Relaxed structures: Pnma Ni2Si(100) on Fd-3m ZnAl2S4(100)

2 cells of Ni2Si(100) on 1 of ZnAl2S4(100), with [001] along [011]; the film is strained by +0.9% and −4.6% in the plane and +2.8% along its normal. The learned potential PET-MAD placed the film on the substrate, for up to three pairs of terminations. DFT then relaxed up to 6 Å on each side of the interface, with the rest of the substrate held and the rest of the film rigid, and the same atoms of each slab alone.

The interface (16 Al, 40 Ni, 32 S, 20 Si and 8 Zn atoms), relaxed in r2SCAN+rVV10:
116
Lattice="7.0583 0 0 0 7.0583 0 0 0 46.08" pbc="T T F"
S 6.508 1.681 6.647
S 4.134 5.443 7.087
Al 5.408 0.062 7.524
Zn 6.99 2.797 8.502
S 1.976 0.064 9.341
Al 3.59 5.366 9.347
S 1.865 3.522 9.591
S 5.11 3.474 9.736
S 5.212 0.098 9.776
Al 3.441 1.74 9.937
Zn 0.277 0.055 10.878
S 3.499 5.2 11.952
Al 1.733 3.616 12.11
Al 5.269 3.596 12.114
S 0.013 1.943 12.215
S 3.484 1.966 12.193
S 7.054 5.215 12.198
Zn 3.529 0 13.37
S 1.635 3.529 14.526
S 5.423 3.529 14.526
Al 0 1.765 14.618
Al 0 5.294 14.618
S 1.635 0 14.71
S 5.423 0 14.71
Zn 3.529 3.529 15.866
S 0 1.635 17.022
S 0 5.423 17.022
Al 1.765 0 17.113
Al 5.294 0 17.113
S 3.529 1.635 17.205
S 3.529 5.423 17.205
Zn 0 3.529 18.361
S 1.894 0 19.517
S 5.164 0 19.517
Al 3.529 1.765 19.609
Al 3.529 5.294 19.609
S 1.894 3.529 19.701
S 5.164 3.529 19.701
Zn 0 0 20.857
S 3.526 1.89 22.017
S 3.521 5.2 22.034
S 7.043 1.928 22.106
Al 1.783 3.544 22.13
Al 5.241 3.555 22.123
S 7.045 5.152 22.134
Zn 3.691 0.038 23.413
Al 6.962 1.791 24.389
S 1.608 3.494 24.531
Al 6.997 5.245 24.478
S 5.332 3.551 24.55
S 1.606 7.034 24.593
S 5.518 0.017 24.814
Zn 3.327 3.984 26.417
S 3.55 1.661 26.83
Al 2.148 6.881 26.78
S 0.099 5.039 26.882
Ni 6.084 3.403 27.924
Ni 6.158 6.758 27.881
Ni 1.925 5.051 28.203
Ni 1.961 1.541 28.431
Ni 4.379 5.083 28.736
Ni 4.522 1.533 28.792
Si 6.779 1.56 29.025
Si 3.175 3.321 29.31
Si 6.592 5.086 29.294
Si 3.164 6.831 29.354
Ni 0.916 3.365 29.788
Ni 0.913 6.811 29.785
Ni 5.369 3.314 30.375
Ni 5.376 6.851 30.363
Ni 2.687 1.564 30.848
Ni 2.658 5.076 30.82
Ni 0.067 1.554 31.347
Ni 0.088 5.086 31.477
Si 4.874 1.554 31.736
Si 4.865 5.083 31.727
Si 1.376 3.304 31.991
Si 1.379 6.864 31.985
Ni 3.616 3.324 32.373
Ni 3.616 6.841 32.368
Ni 6.162 3.305 32.884
Ni 6.16 6.864 32.882
Ni 1.938 1.552 33.35
Ni 1.939 5.085 33.35
Ni 4.484 1.554 33.999
Ni 4.484 5.083 33.999
Si 6.761 1.555 34.239
Si 6.761 5.084 34.239
Si 3.232 3.319 34.613
Si 3.232 6.848 34.613
Ni 0.953 3.319 34.869
Ni 0.953 6.848 34.869
Ni 5.519 3.318 35.415
Ni 5.519 6.847 35.415
Ni 2.525 1.553 35.871
Ni 2.525 5.082 35.871
Ni 0.064 1.554 36.516
Ni 0.064 5.084 36.516
Si 4.837 1.554 36.694
Si 4.837 5.083 36.694
Si 1.288 3.32 37.195
Ni 3.597 3.318 37.249
Si 1.288 6.849 37.195
Ni 3.597 6.847 37.249
Ni 6.042 3.319 37.939
Ni 6.042 6.848 37.939
Ni 2.167 1.553 38.389
Ni 2.167 5.082 38.389
Ni 4.551 1.554 38.976
Ni 4.551 5.083 38.976
Si 6.824 1.555 39.155
Si 6.824 5.084 39.155
Ni 1.008 3.318 39.578
Si 3.275 3.32 39.565
Ni 1.008 6.847 39.578
Si 3.275 6.849 39.565

The strained slab of Pnma Ni2Si(100) alone (40 Ni and 20 Si atoms), relaxed in r2SCAN+rVV10:
60
Lattice="7.0583 0 0 0 7.0583 0 0 0 25.6" pbc="T T F"
Ni 5.687 3.329 7.035
Ni 5.687 6.858 7.035
Ni 1.958 1.564 7.31
Ni 1.958 5.093 7.31
Si 3.22 3.329 7.783
Si 3.22 6.858 7.784
Si 6.771 1.564 7.899
Si 6.771 5.093 7.899
Ni 4.448 1.564 8.168
Ni 4.448 5.093 8.168
Ni 0.95 3.329 8.62
Ni 0.95 6.858 8.62
Ni 5.558 3.329 9.436
Ni 5.558 6.858 9.436
Ni 2.607 1.564 9.806
Ni 2.607 5.093 9.806
Ni 0.088 1.564 10.273
Ni 0.088 5.093 10.272
Si 4.834 1.564 10.613
Si 4.834 5.093 10.613
Si 1.387 3.329 10.856
Si 1.387 6.858 10.856
Ni 3.625 3.328 11.323
Ni 3.625 6.857 11.323
Ni 6.2 3.329 11.848
Ni 6.201 6.858 11.848
Ni 1.917 1.564 12.289
Ni 1.917 5.093 12.289
Ni 4.485 1.563 12.933
Ni 4.485 5.092 12.933
Si 6.762 1.565 13.173
Si 6.762 5.094 13.173
Si 3.233 3.328 13.547
Si 3.233 6.857 13.547
Ni 0.954 3.328 13.803
Ni 0.954 6.857 13.803
Ni 5.52 3.327 14.349
Ni 5.52 6.856 14.349
Ni 2.526 1.562 14.805
Ni 2.526 5.091 14.805
Ni 0.065 1.564 15.45
Ni 0.065 5.093 15.45
Si 4.838 1.564 15.628
Si 4.838 5.093 15.628
Si 1.289 3.329 16.129
Si 1.289 6.858 16.129
Ni 3.598 3.327 16.183
Ni 3.598 6.856 16.183
Ni 6.043 3.328 16.873
Ni 6.043 6.857 16.873
Ni 2.168 1.562 17.323
Ni 2.168 5.091 17.323
Ni 4.552 1.564 17.91
Ni 4.552 5.093 17.91
Si 6.825 1.564 18.089
Si 6.825 5.093 18.089
Ni 1.009 3.328 18.512
Si 3.276 3.33 18.499
Ni 1.009 6.857 18.512
Si 3.276 6.859 18.499

The interface (16 Al, 40 Ni, 32 S, 20 Si and 8 Zn atoms), relaxed in r2SCAN+rVV10:
116
Lattice="7.0583 0 0 0 7.0583 0 0 0 48" pbc="T T F"
S 6.508 1.681 7.363
S 4.134 5.443 7.803
Al 5.408 0.062 8.241
Zn 6.99 2.797 9.219
S 1.976 0.064 10.057
Al 3.59 5.366 10.063
S 1.865 3.522 10.307
S 5.212 0.098 10.492
S 5.11 3.474 10.452
Al 3.441 1.74 10.654
Zn 0.277 0.055 11.595
S 3.499 5.2 12.668
Al 1.733 3.616 12.826
Al 5.269 3.596 12.831
S 0.013 1.943 12.932
S 3.484 1.966 12.909
S 7.054 5.215 12.915
Zn 3.529 0 14.086
S 1.635 3.529 15.242
S 5.423 3.529 15.242
Al 0 1.765 15.334
Al 0 5.294 15.334
S 1.635 0 15.426
S 5.423 0 15.426
Zn 3.529 3.529 16.582
S 0 1.635 17.738
S 0 5.423 17.738
Al 1.765 0 17.83
Al 5.294 0 17.83
S 3.529 1.635 17.922
S 3.529 5.423 17.922
Zn 0 3.529 19.077
S 1.894 0 20.233
S 5.164 0 20.233
Al 3.529 1.765 20.325
Al 3.529 5.294 20.325
S 1.894 3.529 20.417
S 5.164 3.529 20.417
Zn 0 0 21.573
S 3.527 1.895 22.735
S 3.528 5.182 22.75
S 0.028 1.93 22.822
Al 5.265 3.545 22.842
Al 1.803 3.541 22.85
S 0.023 5.132 22.858
Zn 3.597 0.026 24.111
Al 7.004 1.728 25.099
Al 7.007 5.232 25.209
S 1.607 3.482 25.336
S 5.374 3.509 25.27
S 5.524 7.05 25.318
S 1.631 6.997 25.429
Zn 3.514 3.748 27.012
S 3.736 1.344 27.428
S 6.911 5.545 27.612
Al 2.086 6.684 27.717
Ni 5.274 4.874 28.894
Ni 5.231 1.329 29
Ni 2.811 4.887 29.229
Ni 2.684 1.319 29.41
Si 0.425 1.347 29.527
Si 0.571 4.774 29.581
Si 4.064 3.113 29.814
Si 4.069 6.601 29.894
Ni 6.312 3.099 30.306
Ni 6.318 6.575 30.338
Ni 1.786 3.138 30.802
Ni 1.759 6.543 30.806
Ni 4.585 4.825 31.346
Ni 4.602 1.328 31.376
Ni 0.119 1.305 31.866
Ni 0.102 4.834 31.918
Si 2.371 1.311 32.111
Si 2.37 4.842 32.195
Si 5.88 3.065 32.517
Si 5.883 6.608 32.523
Ni 3.606 3.073 32.83
Ni 3.61 6.611 32.814
Ni 1.095 3.062 33.351
Ni 1.097 6.604 33.356
Ni 5.262 1.306 33.837
Ni 5.253 4.838 33.827
Ni 2.735 1.306 34.45
Ni 2.735 4.835 34.45
Si 0.457 1.307 34.69
Si 0.457 4.836 34.69
Si 3.987 3.071 35.064
Si 3.987 6.6 35.064
Ni 6.264 3.071 35.303
Ni 6.264 6.6 35.303
Ni 1.704 3.07 35.868
Ni 1.704 6.599 35.868
Ni 4.694 1.305 36.345
Ni 4.694 4.834 36.345
Ni 0.116 1.306 36.93
Ni 0.116 4.835 36.93
Si 2.4 1.306 37.137
Si 2.4 4.836 37.137
Si 5.969 3.071 37.639
Si 5.969 6.6 37.639
Ni 3.671 3.07 37.761
Ni 3.671 6.599 37.761
Ni 1.165 3.071 38.36
Ni 1.165 6.6 38.36
Ni 5.226 1.305 38.872
Ni 5.226 4.834 38.872
Ni 2.813 1.306 39.366
Ni 2.813 4.835 39.366
Si 0.621 1.308 40.011
Si 0.621 4.837 40.011
Si 4.069 3.072 40.091
Ni 6.347 3.071 40.103
Si 4.069 6.601 40.091
Ni 6.347 6.601 40.103
Ni 1.848 3.07 40.738
Ni 1.848 6.599 40.738

The strained slab of Pnma Ni2Si(100) alone (40 Ni and 20 Si atoms), relaxed in r2SCAN+rVV10:
60
Lattice="7.0583 0 0 0 7.0583 0 0 0 25.6" pbc="T T F"
Ni 5.361 1.279 6.875
Ni 5.361 4.814 6.875
Si 0.494 1.281 7.538
Ni 2.783 1.285 7.539
Si 4.125 3.046 7.503
Si 0.494 4.812 7.538
Ni 2.783 4.808 7.539
Si 4.118 6.575 7.511
Ni 6.317 3.046 8.238
Ni 6.317 6.575 8.242
Ni 1.688 3.046 8.773
Ni 1.692 6.575 8.77
Ni 4.628 1.282 9.282
Ni 4.628 4.81 9.282
Ni 0.105 1.282 9.867
Ni 0.105 4.811 9.867
Si 2.405 1.282 10.033
Si 2.405 4.81 10.033
Si 5.855 3.046 10.432
Si 5.855 6.575 10.435
Ni 3.596 3.046 10.752
Ni 3.596 6.575 10.752
Ni 1.096 3.046 11.305
Ni 1.097 6.576 11.305
Ni 5.254 1.282 11.779
Ni 5.254 4.81 11.779
Ni 2.721 1.281 12.378
Ni 2.721 4.81 12.378
Si 0.444 1.282 12.618
Si 0.444 4.811 12.618
Si 3.973 3.046 12.992
Si 3.973 6.575 12.992
Ni 6.251 3.046 13.23
Ni 6.251 6.575 13.23
Ni 1.69 3.045 13.795
Ni 1.69 6.574 13.795
Ni 4.681 1.28 14.272
Ni 4.681 4.809 14.272
Ni 0.102 1.282 14.857
Ni 0.102 4.811 14.857
Si 2.387 1.282 15.064
Si 2.387 4.811 15.064
Si 5.956 3.047 15.566
Si 5.956 6.576 15.566
Ni 3.658 3.046 15.688
Ni 3.658 6.575 15.688
Ni 1.151 3.046 16.287
Ni 1.151 6.575 16.287
Ni 5.212 1.28 16.799
Ni 5.212 4.81 16.799
Ni 2.8 1.281 17.294
Ni 2.8 4.811 17.294
Si 0.608 1.283 17.939
Si 0.608 4.812 17.939
Si 4.056 3.048 18.018
Ni 6.334 3.047 18.03
Si 4.056 6.577 18.018
Ni 6.334 6.576 18.03
Ni 1.834 3.045 18.665
Ni 1.834 6.574 18.665

The interface (16 Al, 40 Ni, 32 S, 20 Si and 8 Zn atoms), relaxed in r2SCAN+rVV10:
116
Lattice="7.0583 0 0 0 7.0583 0 0 0 48" pbc="T T F"
S 6.508 1.681 7.365
S 4.134 5.443 7.806
Al 5.408 0.062 8.243
Zn 6.99 2.797 9.221
S 1.976 0.064 10.06
Al 3.59 5.366 10.065
S 1.865 3.522 10.309
S 5.212 0.098 10.494
S 5.11 3.474 10.454
Al 3.441 1.74 10.656
Zn 0.277 0.055 11.597
S 3.499 5.2 12.671
Al 1.733 3.616 12.828
Al 5.269 3.596 12.833
S 0.013 1.943 12.934
S 3.484 1.966 12.911
S 7.054 5.215 12.917
Zn 3.529 0 14.088
S 1.635 3.529 15.245
S 5.423 3.529 15.245
Al 0 1.765 15.336
Al 0 5.294 15.336
S 1.635 0 15.428
S 5.423 0 15.428
Zn 3.529 3.529 16.584
S 0 1.635 17.74
S 0 5.423 17.74
Al 1.765 0 17.832
Al 5.294 0 17.832
S 3.529 1.635 17.924
S 3.529 5.423 17.924
Zn 0 3.529 19.079
S 1.894 0 20.235
S 5.164 0 20.235
Al 3.529 1.765 20.327
Al 3.529 5.294 20.327
S 1.894 3.529 20.419
S 5.164 3.529 20.419
Zn 0 0 21.575
S 3.538 1.889 22.738
S 7.035 1.933 22.811
Al 1.79 3.537 22.831
Al 5.245 3.567 22.849
S 3.523 5.207 22.765
S 7.057 5.159 22.883
Zn 3.662 0.045 24.174
Al 6.99 1.717 25.085
S 1.626 3.471 25.198
Al 7.056 5.296 25.242
S 5.394 3.542 25.315
S 1.623 0.038 25.422
S 5.514 7.054 25.534
Zn 3.45 3.766 26.815
S 3.634 1.392 27.637
S 0.396 5.057 27.604
Al 1.742 0.021 27.802
Ni 2.319 4.742 28.785
Ni 5.966 4.667 29.136
Si 6.019 2.45 29.241
Si 2.389 2.476 29.15
Si 4.15 5.897 29.297
Ni 0.666 1.128 29.71
Ni 4.274 1.136 29.752
Si 0.623 5.894 29.914
Ni 4.106 3.678 30.38
Ni 0.73 3.591 30.505
Ni 2.536 6.508 30.836
Ni 5.823 6.569 30.869
Ni 2.435 1.996 31.432
Ni 5.955 2.005 31.482
Si 5.927 4.29 31.66
Si 2.446 4.271 31.811
Si 0.667 0.728 32.003
Si 4.178 0.748 32.058
Ni 0.648 5.522 32.339
Ni 4.196 5.527 32.406
Ni 4.193 3.007 32.931
Ni 0.658 2.997 32.951
Ni 2.401 0.129 33.388
Ni 5.967 0.132 33.395
Ni 2.419 4.665 34.038
Ni 5.96 4.661 33.984
Si 2.425 2.385 34.249
Si 5.951 2.393 34.257
Si 0.658 5.916 34.629
Si 4.187 5.916 34.629
Ni 0.658 1.135 34.867
Ni 4.188 1.135 34.867
Ni 0.658 3.626 35.474
Ni 4.187 3.626 35.474
Ni 2.421 6.554 35.915
Ni 5.95 6.554 35.915
Ni 2.423 2.018 36.485
Ni 5.952 2.018 36.485
Si 2.423 4.278 36.812
Si 5.952 4.278 36.812
Si 0.659 0.802 37.169
Si 4.188 0.802 37.169
Ni 0.658 5.551 37.415
Ni 4.187 5.551 37.415
Ni 0.659 3.038 37.975
Ni 4.188 3.038 37.975
Ni 2.423 0.046 38.337
Ni 5.952 0.046 38.337
Ni 2.424 4.681 39.059
Ni 5.953 4.681 39.059
Ni 0.659 1.16 39.628
Ni 4.189 1.16 39.628
Si 2.424 2.45 39.739
Si 5.953 2.45 39.739
Si 0.659 5.905 39.778
Si 4.189 5.905 39.778
Ni 0.661 3.67 40.404
Ni 4.19 3.67 40.404
Ni 2.424 6.896 40.706
Ni 5.953 6.896 40.706

The strained slab of Pnma Ni2Si(100) alone (40 Ni and 20 Si atoms), relaxed in r2SCAN+rVV10:
60
Lattice="7.0583 0 0 0 7.0583 0 0 0 25.6" pbc="T T F"
Si 2.418 2.239 7.012
Si 5.948 2.239 7.012
Ni 2.418 4.566 7.08
Ni 5.948 4.566 7.08
Si 0.654 5.841 7.448
Si 4.183 5.841 7.448
Ni 0.654 1.04 7.648
Ni 4.183 1.04 7.648
Ni 0.654 3.442 8.205
Ni 4.183 3.441 8.205
Ni 2.418 6.571 8.713
Ni 5.948 6.571 8.713
Ni 2.418 2.003 9.357
Ni 5.948 2.003 9.357
Si 2.418 4.292 9.475
Si 5.947 4.292 9.475
Si 0.654 0.734 9.902
Si 4.183 0.734 9.902
Ni 0.654 5.516 10.163
Ni 4.183 5.516 10.163
Ni 0.654 3.041 10.766
Ni 4.183 3.041 10.766
Ni 2.418 0.119 11.236
Ni 5.947 0.119 11.236
Ni 2.418 4.65 11.792
Ni 5.947 4.65 11.792
Si 2.418 2.378 12.041
Si 5.948 2.378 12.041
Si 0.654 5.907 12.436
Si 4.183 5.907 12.436
Ni 0.654 1.126 12.675
Ni 4.183 1.126 12.675
Ni 0.653 3.617 13.282
Ni 4.182 3.617 13.282
Ni 2.417 6.545 13.723
Ni 5.946 6.545 13.723
Ni 2.419 2.009 14.293
Ni 5.948 2.009 14.293
Si 2.419 4.269 14.62
Si 5.948 4.269 14.62
Si 0.654 0.793 14.977
Si 4.183 0.793 14.977
Ni 0.653 5.541 15.223
Ni 4.183 5.541 15.223
Ni 0.654 3.029 15.783
Ni 4.183 3.029 15.783
Ni 2.418 0.037 16.145
Ni 5.947 0.037 16.145
Ni 2.42 4.672 16.867
Ni 5.949 4.672 16.867
Ni 0.655 1.151 17.435
Ni 4.184 1.151 17.435
Si 2.42 2.441 17.547
Si 5.949 2.441 17.547
Si 0.655 5.896 17.585
Si 4.184 5.896 17.585
Ni 0.656 3.661 18.212
Ni 4.185 3.661 18.212
Ni 2.419 6.887 18.513
Ni 5.948 6.887 18.513
